Relaxed structures from a DFT study of Al(iPr-amd) adsorbed on Al/Ni-terminated NiAl(110)

They can include metastable forms and reference structures, such as a clean host or a free molecule. Learned potentials proposed many of the starting structures, and made any amorphous part.

A slab (Al57C8H17N2Ni56), relaxed in rev-vdW-DF2 with the first 56 atoms held:
140
Lattice="14.112 0 0 -4.704 11.6418 0 0 0 25" pbc="T T F"
Ni 0 0 6
Ni 7.056 0 6
Al 4.704 0.832 6
Al 11.76 0.832 6
Ni 2.352 1.663 6
Ni 9.408 1.663 6
Al 0 2.495 6
Al 7.056 2.495 6
Ni 4.704 3.326 6
Ni 11.76 3.326 6
Al 2.352 4.158 6
Al 9.408 4.158 6
Ni 0 4.989 6
Ni 7.056 4.989 6
Al -2.352 5.821 6
Al 4.704 5.821 6
Ni 2.352 6.652 6
Ni 9.408 6.652 6
Al 0 7.484 6
Al 7.056 7.484 6
Ni -2.352 8.316 6
Ni 4.704 8.316 6
Al 2.352 9.147 6
Al 9.408 9.147 6
Ni 0 9.979 6
Ni 7.056 9.979 6
Al -2.352 10.81 6
Al 4.704 10.81 6
Ni 3.528 0 8.037
Ni 10.584 0 8.037
Al 1.176 0.832 8.037
Al 8.232 0.832 8.037
Ni 5.88 1.663 8.037
Ni 12.936 1.663 8.037
Al 3.528 2.495 8.037
Al 10.584 2.495 8.037
Ni 1.176 3.326 8.037
Ni 8.232 3.326 8.037
Al -1.176 4.158 8.037
Al 5.88 4.158 8.037
Ni 3.528 4.989 8.037
Ni 10.584 4.989 8.037
Al 1.176 5.821 8.037
Al 8.232 5.821 8.037
Ni -1.176 6.652 8.037
Ni 5.88 6.652 8.037
Al 3.528 7.484 8.037
Al 10.584 7.484 8.037
Ni 1.176 8.316 8.037
Ni 8.232 8.316 8.037
Al -1.176 9.147 8.037
Al 5.88 9.147 8.037
Ni -3.528 9.979 8.037
Ni 3.528 9.979 8.037
Al 1.176 10.81 8.037
Al 8.232 10.81 8.037
Ni 0.004 0 10.042
Ni 7.041 0.011 10.049
Ni 9.405 1.679 10.045
Ni 4.708 3.309 10.048
Ni -0.004 4.989 10.042
Ni 7.071 4.978 10.046
Ni 9.408 6.642 10.049
Ni 2.346 6.651 10.037
Ni -2.352 8.315 10.044
Ni 4.705 8.315 10.034
Ni 0 9.988 10.049
Ni 7.063 9.979 10.037
Al 4.709 0.835 10.096
Al 11.763 0.835 10.066
Ni 2.359 1.66 10.05
Al 0 2.494 10.077
Al 7.056 2.494 10.075
Ni 11.753 3.329 10.05
Al 2.349 4.154 10.066
Al 9.402 4.152 10.098
Al 4.702 5.825 10.062
Al 11.758 5.821 10.079
Al -0.001 7.489 10.077
Al 7.061 7.482 10.067
Al 2.347 9.148 10.066
Al 9.41 9.142 10.077
Al -2.35 10.81 10.079
Al 4.708 10.806 10.062
Ni 12.93 1.661 11.999
Ni 1.182 3.328 12
Ni 3.504 4.994 11.984
Ni 10.593 4.992 12.014
Ni -1.174 6.655 12.003
Ni 5.885 6.675 11.986
Ni 1.179 8.324 12.002
Ni 8.23 8.306 12.002
Ni -3.529 9.975 12.003
Ni 3.525 9.956 11.984
Ni -1.185 11.639 12.014
Ni 5.906 11.637 11.984
Al 8.273 0.778 12.1
Ni 5.921 1.693 12.112
Ni 8.185 3.29 12.11
Al 5.843 4.212 12.101
Al 1.172 0.833 12.201
Al 3.536 2.494 12.201
Al 10.575 2.495 12.2
Al -1.172 4.155 12.201
Al 1.169 5.827 12.197
Al 8.231 5.807 12.196
Al 3.527 7.48 12.188
Al 10.584 7.484 12.201
Al -1.175 9.146 12.201
Al 5.883 9.151 12.188
Al 1.177 10.821 12.197
Al 8.241 10.803 12.197
Al 7.036 2.474 14.1
H 4.187 4.609 14.69
H 3.347 10.704 14.659
H 10.147 0.6 14.783
H 6.353 6.044 14.777
N 7.737 1.613 15.705
N 6.478 3.428 15.702
C 4.263 4.493 15.783
C 3.251 10.806 15.752
C 10.005 0.647 15.874
C 6.373 5.892 15.868
H 2.186 10.711 16.012
H 3.803 3.532 16.057
C 8.525 0.499 16.234
H 10.407 1.609 16.229
C 5.721 4.559 16.241
H 3.68 5.306 16.241
H 7.422 5.929 16.198
H 3.801 9.968 16.209
H 5.829 6.731 16.329
H 5.892 11.475 16.321
C 7.192 2.58 16.456
H 8.436 0.509 17.333
H 5.72 4.473 17.341
C 7.366 2.717 17.941
H 7.434 3.774 18.225
H 8.272 2.208 18.284
H 6.505 2.28 18.471

A slab (Al57C8H17N2Ni56), relaxed in rev-vdW-DF2 with the first 56 atoms held:
140
Lattice="14.112 0 0 -4.704 11.6418 0 0 0 25" pbc="T T F"
Ni 0 0 6
Ni 7.056 0 6
Al 4.704 0.832 6
Al 11.76 0.832 6
Ni 2.352 1.663 6
Ni 9.408 1.663 6
Al 0 2.495 6
Al 7.056 2.495 6
Ni 4.704 3.326 6
Ni 11.76 3.326 6
Al 2.352 4.158 6
Al 9.408 4.158 6
Ni 0 4.989 6
Ni 7.056 4.989 6
Al -2.352 5.821 6
Al 4.704 5.821 6
Ni 2.352 6.652 6
Ni 9.408 6.652 6
Al 0 7.484 6
Al 7.056 7.484 6
Ni -2.352 8.316 6
Ni 4.704 8.316 6
Al 2.352 9.147 6
Al 9.408 9.147 6
Ni 0 9.979 6
Ni 7.056 9.979 6
Al -2.352 10.81 6
Al 4.704 10.81 6
Ni 3.528 0 8.037
Ni 10.584 0 8.037
Al 1.176 0.832 8.037
Al 8.232 0.832 8.037
Ni 5.88 1.663 8.037
Ni 12.936 1.663 8.037
Al 3.528 2.495 8.037
Al 10.584 2.495 8.037
Ni 1.176 3.326 8.037
Ni 8.232 3.326 8.037
Al -1.176 4.158 8.037
Al 5.88 4.158 8.037
Ni 3.528 4.989 8.037
Ni 10.584 4.989 8.037
Al 1.176 5.821 8.037
Al 8.232 5.821 8.037
Ni -1.176 6.652 8.037
Ni 5.88 6.652 8.037
Al 3.528 7.484 8.037
Al 10.584 7.484 8.037
Ni 1.176 8.316 8.037
Ni 8.232 8.316 8.037
Al -1.176 9.147 8.037
Al 5.88 9.147 8.037
Ni -3.528 9.979 8.037
Ni 3.528 9.979 8.037
Al 1.176 10.81 8.037
Al 8.232 10.81 8.037
Ni 2.353 1.664 10.044
Ni 9.408 1.662 10.039
Ni 11.766 3.327 10.04
Ni 0.004 4.99 10.043
Ni 7.038 4.996 10.041
Ni 2.357 6.65 10.05
Ni 9.407 6.67 10.043
Ni -0.004 9.979 10.042
Ni 7.068 9.969 10.047
Ni 2.346 11.64 10.04
Ni 9.408 11.635 10.049
Al 4.703 0.836 10.078
Al 11.764 0.831 10.069
Al 0.002 2.491 10.077
Al 7.051 2.494 10.068
Ni 4.705 3.335 10.052
Al 2.354 4.158 10.079
Al 9.412 4.152 10.063
Al -2.349 5.824 10.067
Al 4.706 5.824 10.093
Al 0 7.484 10.078
Al 7.054 7.484 10.064
Ni -2.357 8.319 10.05
Ni 4.708 8.302 10.05
Al 2.349 9.144 10.068
Al 9.407 9.148 10.087
Al -2.353 10.811 10.079
Al 4.701 10.814 10.066
Ni 3.529 0.003 12.003
Ni 10.587 0.025 11.991
Ni 5.882 1.672 12.005
Ni 12.935 1.656 12.004
Ni 1.175 3.324 12.003
Ni 8.227 3.297 11.988
Ni 3.521 4.987 12.012
Ni 10.61 4.986 11.988
Ni -1.182 6.651 12.002
Ni 1.181 8.317 12.001
Ni -3.522 9.982 12.011
Ni 3.503 9.983 11.989
Al 8.27 5.759 12.077
Ni 5.924 6.682 12.09
Ni 8.195 8.296 12.071
Al 5.841 9.206 12.115
Al 1.176 0.832 12.201
Al 8.229 0.825 12.196
Al 3.528 2.495 12.201
Al 10.586 2.5 12.193
Al -1.168 4.153 12.2
Al 5.888 4.17 12.21
Al 1.173 5.823 12.202
Al 3.536 7.485 12.2
Al 10.573 7.483 12.2
Al -1.174 9.146 12.201
Al 1.167 10.816 12.199
Al 8.227 10.803 12.201
Al 7.096 7.466 14.042
H 9.262 5.175 14.624
H 4.188 9.28 14.933
H 6.268 10.804 15.051
N 8 6.531 15.465
C 9.002 5.485 15.655
H 10.666 6.883 15.734
H 7.54 3.885 15.816
N 6.559 8.165 15.759
C 4.301 9.087 16.012
C 6.336 10.585 16.128
H 11.081 5.218 16.2
H 3.899 8.085 16.224
H 9.188 3.426 16.306
C 8.442 4.235 16.34
C 10.306 5.995 16.276
C 7.39 7.303 16.372
C 5.769 9.193 16.429
H 7.393 10.656 16.425
H 3.692 9.831 16.548
H 5.767 11.359 16.666
H 10.198 6.259 17.339
H 8.184 4.412 17.395
H 5.829 9.023 17.518
C 7.576 7.25 17.859
H 8.236 6.431 18.152
H 8.006 8.197 18.22
H 6.605 7.117 18.357

A slab (Al57C8H17N2Ni56), relaxed in rev-vdW-DF2 with the first 56 atoms held:
140
Lattice="14.112 0 0 -4.704 11.6418 0 0 0 25" pbc="T T F"
Ni 0 0 6
Ni 7.056 0 6
Al 4.704 0.832 6
Al 11.76 0.832 6
Ni 2.352 1.663 6
Ni 9.408 1.663 6
Al 0 2.495 6
Al 7.056 2.495 6
Ni 4.704 3.326 6
Ni 11.76 3.326 6
Al 2.352 4.158 6
Al 9.408 4.158 6
Ni 0 4.989 6
Ni 7.056 4.989 6
Al -2.352 5.821 6
Al 4.704 5.821 6
Ni 2.352 6.652 6
Ni 9.408 6.652 6
Al 0 7.484 6
Al 7.056 7.484 6
Ni -2.352 8.316 6
Ni 4.704 8.316 6
Al 2.352 9.147 6
Al 9.408 9.147 6
Ni 0 9.979 6
Ni 7.056 9.979 6
Al -2.352 10.81 6
Al 4.704 10.81 6
Ni 3.528 0 8.037
Ni 10.584 0 8.037
Al 1.176 0.832 8.037
Al 8.232 0.832 8.037
Ni 5.88 1.663 8.037
Ni 12.936 1.663 8.037
Al 3.528 2.495 8.037
Al 10.584 2.495 8.037
Ni 1.176 3.326 8.037
Ni 8.232 3.326 8.037
Al -1.176 4.158 8.037
Al 5.88 4.158 8.037
Ni 3.528 4.989 8.037
Ni 10.584 4.989 8.037
Al 1.176 5.821 8.037
Al 8.232 5.821 8.037
Ni -1.176 6.652 8.037
Ni 5.88 6.652 8.037
Al 3.528 7.484 8.037
Al 10.584 7.484 8.037
Ni 1.176 8.316 8.037
Ni 8.232 8.316 8.037
Al -1.176 9.147 8.037
Al 5.88 9.147 8.037
Ni -3.528 9.979 8.037
Ni 3.528 9.979 8.037
Al 1.176 10.81 8.037
Al 8.232 10.81 8.037
Ni 2.348 1.663 10.042
Ni 9.425 1.654 10.044
Ni 4.697 3.326 10.04
Ni 11.76 3.318 10.049
Ni 0 4.989 10.044
Ni 7.056 4.99 10.038
Ni 2.352 6.661 10.048
Ni 9.413 6.653 10.041
Ni -2.348 8.316 10.042
Ni 7.054 9.992 10.048
Ni 2.35 11.624 10.041
Ni 14.108 0.001 10.05
Al 4.7 0.828 10.067
Al 11.761 0.829 10.087
Al -0.002 2.494 10.079
Al 7.052 2.5 10.063
Al 2.35 4.162 10.077
Al 9.412 4.157 10.068
Al -2.351 5.816 10.078
Al 4.7 5.823 10.068
Al 0.002 7.484 10.079
Al 7.059 7.48 10.066
Ni 4.692 8.327 10.051
Al 2.356 9.149 10.093
Al 9.411 9.149 10.068
Ni 0.007 9.976 10.053
Al -2.351 10.81 10.078
Al 4.704 10.808 10.065
Ni 3.534 0.002 12.002
Ni 5.849 1.669 11.987
Ni 12.943 1.663 12.011
Ni 1.176 3.329 12.003
Ni 8.237 3.349 11.99
Ni 3.529 4.998 12.003
Ni 10.582 4.979 12.005
Ni -1.177 6.649 12.003
Ni 5.877 6.63 11.991
Ni 1.169 8.314 12.012
Ni 8.26 8.308 11.99
Ni -3.531 9.976 12.001
Al 8.185 0.887 12.079
Al 5.924 9.091 12.116
Ni 3.57 10.013 12.09
Ni 5.851 11.61 12.073
Al 1.179 0.829 12.201
Al 3.518 2.501 12.2
Al 10.58 2.481 12.2
Al -1.177 4.157 12.201
Al 5.878 4.154 12.193
Al 1.177 5.821 12.201
Al 8.234 5.824 12.196
Al 3.531 7.495 12.197
Al 10.594 7.477 12.2
Al -1.178 9.148 12.201
Al 1.188 10.815 12.211
Al 8.226 10.805 12.205
Al 4.704 10.853 14.044
H 7.98 2.022 14.63
H 5.398 7.487 14.928
H 7.54 8.918 15.08
N 8.82 0.37 15.469
C 8.168 1.663 15.662
H 6.167 0.825 15.784
H 10.044 2.758 15.78
N 5.158 10.098 15.762
C 5.236 7.658 16.004
H 8.609 3.705 16.233
H 4.153 7.628 16.196
C 7.344 9.048 16.156
C 6.793 1.551 16.325
H 6.283 2.526 16.292
C 9.079 2.713 16.307
C 5.838 8.996 16.436
C 4.614 11.164 16.377
H 5.712 6.828 16.548
H 7.773 10.012 16.467
H 7.866 8.242 16.694
H 6.856 1.238 17.378
H 9.275 2.511 17.37
H 5.684 9.106 17.523
C 4.588 11.334 17.866
H 8.766 0.603 18.158
H 4.088 10.473 18.334
H 5.614 11.375 18.262

A slab (Al57C8H17N2Ni56), relaxed in rev-vdW-DF2 with the first 56 atoms held:
140
Lattice="14.112 0 0 -4.704 11.6418 0 0 0 25" pbc="T T F"
Ni 0 0 6
Ni 7.056 0 6
Al 4.704 0.832 6
Al 11.76 0.832 6
Ni 2.352 1.663 6
Ni 9.408 1.663 6
Al 0 2.495 6
Al 7.056 2.495 6
Ni 4.704 3.326 6
Ni 11.76 3.326 6
Al 2.352 4.158 6
Al 9.408 4.158 6
Ni 0 4.989 6
Ni 7.056 4.989 6
Al -2.352 5.821 6
Al 4.704 5.821 6
Ni 2.352 6.652 6
Ni 9.408 6.652 6
Al 0 7.484 6
Al 7.056 7.484 6
Ni -2.352 8.316 6
Ni 4.704 8.316 6
Al 2.352 9.147 6
Al 9.408 9.147 6
Ni 0 9.979 6
Ni 7.056 9.979 6
Al -2.352 10.81 6
Al 4.704 10.81 6
Ni 3.528 0 8.037
Ni 10.584 0 8.037
Al 1.176 0.832 8.037
Al 8.232 0.832 8.037
Ni 5.88 1.663 8.037
Ni 12.936 1.663 8.037
Al 3.528 2.495 8.037
Al 10.584 2.495 8.037
Ni 1.176 3.326 8.037
Ni 8.232 3.326 8.037
Al -1.176 4.158 8.037
Al 5.88 4.158 8.037
Ni 3.528 4.989 8.037
Ni 10.584 4.989 8.037
Al 1.176 5.821 8.037
Al 8.232 5.821 8.037
Ni -1.176 6.652 8.037
Ni 5.88 6.652 8.037
Al 3.528 7.484 8.037
Al 10.584 7.484 8.037
Ni 1.176 8.316 8.037
Ni 8.232 8.316 8.037
Al -1.176 9.147 8.037
Al 5.88 9.147 8.037
Ni -3.528 9.979 8.037
Ni 3.528 9.979 8.037
Al 1.176 10.81 8.037
Al 8.232 10.81 8.037
Ni 0.004 0 10.042
Ni 7.041 0.012 10.048
Ni 2.358 1.66 10.049
Ni 9.404 1.679 10.046
Ni 4.708 3.31 10.047
Ni -0.005 4.989 10.042
Ni 7.07 4.978 10.047
Ni 9.408 6.642 10.049
Ni 2.346 6.652 10.037
Ni -2.352 8.315 10.044
Ni 4.704 8.316 10.034
Ni -0.001 9.989 10.049
Ni 7.062 9.98 10.037
Al 4.708 0.836 10.095
Al 11.763 0.835 10.066
Al -0.001 2.495 10.077
Al 7.056 2.495 10.075
Ni 11.752 3.33 10.05
Al 2.348 4.154 10.066
Al 9.401 4.153 10.099
Al 4.701 5.825 10.062
Al 11.757 5.821 10.079
Al -0.002 7.489 10.077
Al 7.061 7.483 10.067
Al 2.347 9.149 10.066
Al 9.409 9.142 10.077
Al -2.35 10.81 10.079
Al 4.707 10.806 10.062
Ni 12.929 1.661 11.999
Ni 1.181 3.329 11.999
Ni 3.503 4.994 11.983
Ni 10.593 4.993 12.014
Ni -1.175 6.655 12.002
Ni 5.884 6.675 11.986
Ni 1.178 8.325 12.002
Ni 8.229 8.306 12.002
Ni -3.53 9.976 12.003
Ni 3.524 9.957 11.985
Ni -1.185 11.639 12.013
Ni 5.905 11.638 11.985
Al 8.271 0.778 12.101
Ni 5.919 1.694 12.108
Ni 8.183 3.291 12.115
Al 5.841 4.212 12.101
Al 1.171 0.834 12.201
Al 3.535 2.494 12.197
Al 10.574 2.496 12.201
Al -1.173 4.156 12.201
Al 1.168 5.827 12.197
Al 8.23 5.808 12.199
Al 3.526 7.48 12.188
Al 10.583 7.484 12.201
Al -1.176 9.147 12.201
Al 5.882 9.152 12.188
Al 1.177 10.822 12.197
Al 8.24 10.804 12.197
Al 7.032 2.48 14.102
H 4.058 4.44 14.691
H 6.165 5.971 14.729
H 3.25 10.655 14.692
H 10.065 0.531 14.75
N 7.683 1.585 15.7
N 6.415 3.393 15.716
C 9.942 0.601 15.843
C 4.146 4.346 15.785
C 6.186 5.847 15.824
C 3.176 10.773 15.785
H 3.737 3.368 16.079
H 2.116 10.689 16.067
C 8.468 0.47 16.233
H 10.357 1.566 16.171
C 5.601 4.494 16.233
H 3.524 5.136 16.234
H 7.23 5.947 16.157
H 3.729 9.938 16.244
H 5.597 6.669 16.26
H 5.831 11.433 16.295
C 7.078 2.504 16.468
H 8.405 0.505 17.334
H 5.61 4.443 17.334
C 7.16 2.512 17.966
H 8.202 2.39 18.289
H 6.583 1.672 18.383
H 6.773 3.441 18.393
